Relaxed structures: Cd(0001) on TaC(110) (rock salt structure)

The metal film is strained to fit the substrate, and the learned potential PET-MAD placed it. DFT then relaxed the substrate's upper half and the film's two nearest planes, with the rest of the film rigid.

The interface (42 C, 52 Cd and 42 Ta atoms), relaxed in r2SCAN+rVV10:
136
Lattice="-6.2993 4.4543 0 -9.4489 -8.9085 0 0 0 29.6683" pbc="T T F"
C -12.598 -6.68 5.5
C -9.448 -6.68 5.5
C -12.598 -2.226 5.5
C -9.448 -2.226 5.5
C -6.299 -2.226 5.5
C -3.149 -2.226 5.5
C -6.299 2.229 5.5
Ta -9.448 -8.906 5.689
Ta -12.598 -4.452 5.689
Ta -9.448 -4.452 5.689
Ta -6.299 -4.452 5.689
Ta -9.448 0.002 5.689
Ta -6.299 0.002 5.689
Ta -3.149 0.002 5.689
Ta -11.023 -6.679 6.974
Ta -7.874 -6.679 6.974
Ta -11.023 -2.225 6.974
Ta -7.873 -2.225 6.974
Ta -4.724 -2.225 6.974
Ta -7.873 2.229 6.974
Ta -4.724 2.229 6.974
C -14.173 -4.453 7.068
C -11.023 -4.453 7.068
C -7.874 -4.453 7.068
C -4.724 -4.453 7.068
C -7.874 0.002 7.068
C -4.724 0.002 7.068
C -1.574 0.002 7.068
C -9.449 -6.681 8.652
Ta -12.599 -4.454 8.652
Ta -9.449 -4.454 8.652
Ta -6.299 -4.454 8.652
C -12.599 -2.227 8.652
C -9.449 -2.227 8.652
C -6.299 -2.227 8.652
C -3.15 -2.227 8.652
Ta -9.449 0 8.652
Ta -6.299 0 8.652
Ta -3.15 0 8.652
Ta 0 0 8.652
C -6.299 2.227 8.652
C -3.15 2.227 8.652
C -14.172 -4.459 10.225
C -11.025 -4.455 10.223
C -7.878 -4.452 10.223
C -4.726 -4.451 10.227
C -7.873 0.002 10.231
C -4.726 -0.003 10.232
C -1.574 -0.005 10.229
Ta -11.025 -6.686 10.268
Ta -7.875 -6.683 10.271
Ta -11.024 -2.224 10.267
Ta -7.874 -2.221 10.265
Ta -4.724 -2.224 10.264
Ta -7.873 2.223 10.266
Ta -4.725 2.219 10.265
C -9.444 -6.687 11.837
C -12.607 -2.226 11.836
C -9.467 -2.221 11.832
C -6.317 -2.222 11.831
C -3.151 -2.229 11.832
C -6.285 2.218 11.836
C -3.135 2.217 11.836
Ta -15.736 -4.459 11.879
Ta -12.595 -4.457 11.876
Ta -9.459 -4.455 11.875
Ta -6.317 -4.453 11.875
Ta -9.457 0 11.888
Ta -6.297 -0.003 11.915
Ta -3.142 -0.005 11.892
Ta -4.744 -2.239 13.245
Ta -7.862 2.223 13.249
Ta -11.003 -6.692 13.279
Ta -7.875 -6.68 13.289
C -14.164 -4.464 13.336
C -11.025 -4.455 13.331
C -7.886 -4.447 13.332
Ta -11.046 -2.217 13.276
Ta -7.907 -2.218 13.259
Ta -4.694 2.208 13.265
C -4.744 -4.442 13.353
C -7.889 0.007 13.392
C -4.715 -0.009 13.4
C -1.558 -0.015 13.361
Cd -14.033 -4.678 15.62
Cd -11.032 -4.484 15.617
Cd -8.015 -4.293 15.627
Cd -1.179 -0.478 15.642
Cd -5.092 -4.054 15.654
Cd -3.949 -0.933 15.699
Cd -8.597 0.805 15.701
Cd -9.618 -1.924 15.92
Cd -6.693 -1.573 15.869
Cd -5.87 1.475 15.888
Cd -2.979 1.847 15.924
Cd -9.406 -6.804 15.957
Cd -12.653 -2.158 15.954
Cd -15.51 -4.309 18.375
Cd -12.573 -3.998 18.398
Cd -9.642 -3.671 18.44
Cd -5.56 -0.497 18.443
Cd -2.676 -0.164 18.383
Cd -6.74 -3.312 18.494
Cd -3.871 -2.923 18.498
Cd -8.434 -0.871 18.523
Cd -10.898 -6.358 18.609
Cd -7.951 -6.037 18.594
Cd -11.323 -1.24 18.566
Cd -7.303 1.901 18.584
Cd -4.385 2.237 18.618
Cd -9.351 -7.02 21.22
Cd -13.955 -4.964 21.22
Cd -11.047 -4.621 21.22
Cd -8.14 -4.279 21.22
Cd -5.233 -3.936 21.22
Cd -12.743 -2.223 21.22
Cd -9.836 -1.88 21.22
Cd -6.928 -1.537 21.22
Cd -4.021 -1.195 21.22
Cd -1.114 -0.852 21.22
Cd -8.624 0.861 21.22
Cd -5.717 1.204 21.22
Cd -2.81 1.546 21.22
Cd -10.886 -6.334 24.005
Cd -7.978 -5.992 24.005
Cd -15.489 -4.279 24.005
Cd -12.582 -3.936 24.005
Cd -9.674 -3.593 24.005
Cd -6.767 -3.251 24.005
Cd -3.86 -2.908 24.005
Cd -11.37 -1.195 24.005
Cd -8.463 -0.852 24.005
Cd -5.556 -0.51 24.005
Cd -2.648 -0.167 24.005
Cd -7.251 1.889 24.005
Cd -4.344 2.232 24.005

The substrate's slab alone (42 C and 42 Ta atoms), relaxed in r2SCAN+rVV10:
84
Lattice="-6.2993 4.4543 0 -9.4489 -8.9085 0 0 0 29.6683" pbc="T T F"
C -12.598 -6.68 5.5
C -9.448 -6.68 5.5
C -12.598 -2.226 5.5
C -9.448 -2.226 5.5
C -6.299 -2.226 5.5
C -3.149 -2.226 5.5
C -6.299 2.229 5.5
Ta -9.448 -8.906 5.689
Ta -12.598 -4.452 5.689
Ta -9.448 -4.452 5.689
Ta -6.299 -4.452 5.689
Ta -9.448 0.002 5.689
Ta -6.299 0.002 5.689
Ta -3.149 0.002 5.689
Ta -11.023 -6.679 6.974
Ta -7.874 -6.679 6.974
Ta -11.023 -2.225 6.974
Ta -7.873 -2.225 6.974
Ta -4.724 -2.225 6.974
Ta -7.873 2.229 6.974
Ta -4.724 2.229 6.974
C -14.173 -4.453 7.068
C -11.023 -4.453 7.068
C -7.874 -4.453 7.068
C -4.724 -4.453 7.068
C -7.874 0.002 7.068
C -4.724 0.002 7.068
C -1.574 0.002 7.068
C -9.449 -6.681 8.652
Ta -12.599 -4.454 8.652
Ta -9.449 -4.454 8.652
Ta -6.299 -4.454 8.652
C -12.599 -2.227 8.652
C -9.449 -2.227 8.652
C -6.299 -2.227 8.652
C -3.15 -2.227 8.652
Ta -9.449 0 8.652
Ta -6.299 0 8.652
Ta -3.15 0 8.652
Ta 0 0 8.652
C -6.299 2.227 8.652
C -3.15 2.227 8.652
C -14.173 -4.455 10.231
C -11.024 -4.455 10.231
C -7.874 -4.455 10.231
C -4.724 -4.455 10.231
C -7.874 -0.001 10.231
C -4.724 -0.001 10.231
C -1.575 0 10.231
Ta -11.024 -6.682 10.257
Ta -7.874 -6.682 10.257
Ta -11.024 -2.228 10.257
Ta -7.874 -2.228 10.257
Ta -4.725 -2.228 10.257
Ta -7.874 2.226 10.257
Ta -4.725 2.226 10.257
C -9.449 -6.681 11.828
C -12.599 -2.227 11.828
C -9.449 -2.227 11.828
C -6.299 -2.227 11.828
C -3.15 -2.227 11.828
C -6.299 2.227 11.828
C -3.15 2.227 11.828
Ta -12.599 -4.454 11.915
Ta -9.449 -4.454 11.915
Ta -6.299 -4.454 11.915
Ta -9.449 0 11.915
Ta -6.299 0 11.915
Ta -3.15 0 11.915
Ta 0 0 11.915
Ta -11.024 -6.681 13.206
Ta -7.874 -6.681 13.206
Ta -11.024 -2.227 13.206
Ta -7.874 -2.227 13.206
Ta -4.725 -2.227 13.206
Ta -7.874 2.228 13.206
Ta -4.725 2.228 13.206
C -14.174 -4.454 13.393
C -11.024 -4.454 13.393
C -7.874 -4.454 13.393
C -4.725 -4.454 13.393
C -7.874 0 13.393
C -4.725 0 13.393
C -1.575 0 13.393

The strained film alone (52 Cd atoms), relaxed in r2SCAN+rVV10:
52
Lattice="-6.2993 4.4543 0 -9.4489 -8.9085 0 0 0 29.6683" pbc="T T F"
Cd -9.832 -7.231 15.677
Cd -14.436 -5.176 15.677
Cd -11.528 -4.833 15.677
Cd -8.621 -4.49 15.677
Cd -5.714 -4.148 15.677
Cd -13.224 -2.434 15.677
Cd -10.317 -2.092 15.677
Cd -7.41 -1.749 15.677
Cd -4.502 -1.407 15.677
Cd -1.595 -1.064 15.677
Cd -9.106 0.649 15.677
Cd -6.198 0.992 15.677
Cd -3.291 1.335 15.677
Cd -11.388 -6.545 18.457
Cd -8.481 -6.203 18.457
Cd -13.084 -4.147 18.457
Cd -10.177 -3.805 18.457
Cd -7.269 -3.462 18.457
Cd -4.362 -3.119 18.457
Cd -11.873 -1.406 18.457
Cd -8.965 -1.063 18.457
Cd -6.058 -0.721 18.457
Cd -3.151 -0.378 18.457
Cd -0.243 -0.035 18.457
Cd -7.754 1.678 18.457
Cd -4.847 2.02 18.457
Cd -9.839 -7.227 21.16
Cd -14.443 -5.172 21.16
Cd -11.535 -4.829 21.16
Cd -8.628 -4.486 21.16
Cd -5.72 -4.144 21.16
Cd -13.231 -2.431 21.16
Cd -10.324 -2.088 21.16
Cd -7.416 -1.745 21.16
Cd -4.509 -1.403 21.16
Cd -1.602 -1.06 21.16
Cd -9.112 0.653 21.16
Cd -6.205 0.996 21.16
Cd -3.298 1.339 21.16
Cd -11.374 -6.542 23.945
Cd -8.466 -6.199 23.945
Cd -13.07 -4.144 23.945
Cd -10.162 -3.801 23.945
Cd -7.255 -3.458 23.945
Cd -4.348 -3.116 23.945
Cd -11.858 -1.403 23.945
Cd -8.951 -1.06 23.945
Cd -6.043 -0.717 23.945
Cd -3.136 -0.375 23.945
Cd -0.229 -0.032 23.945
Cd -7.739 1.681 23.945
Cd -4.832 2.024 23.945
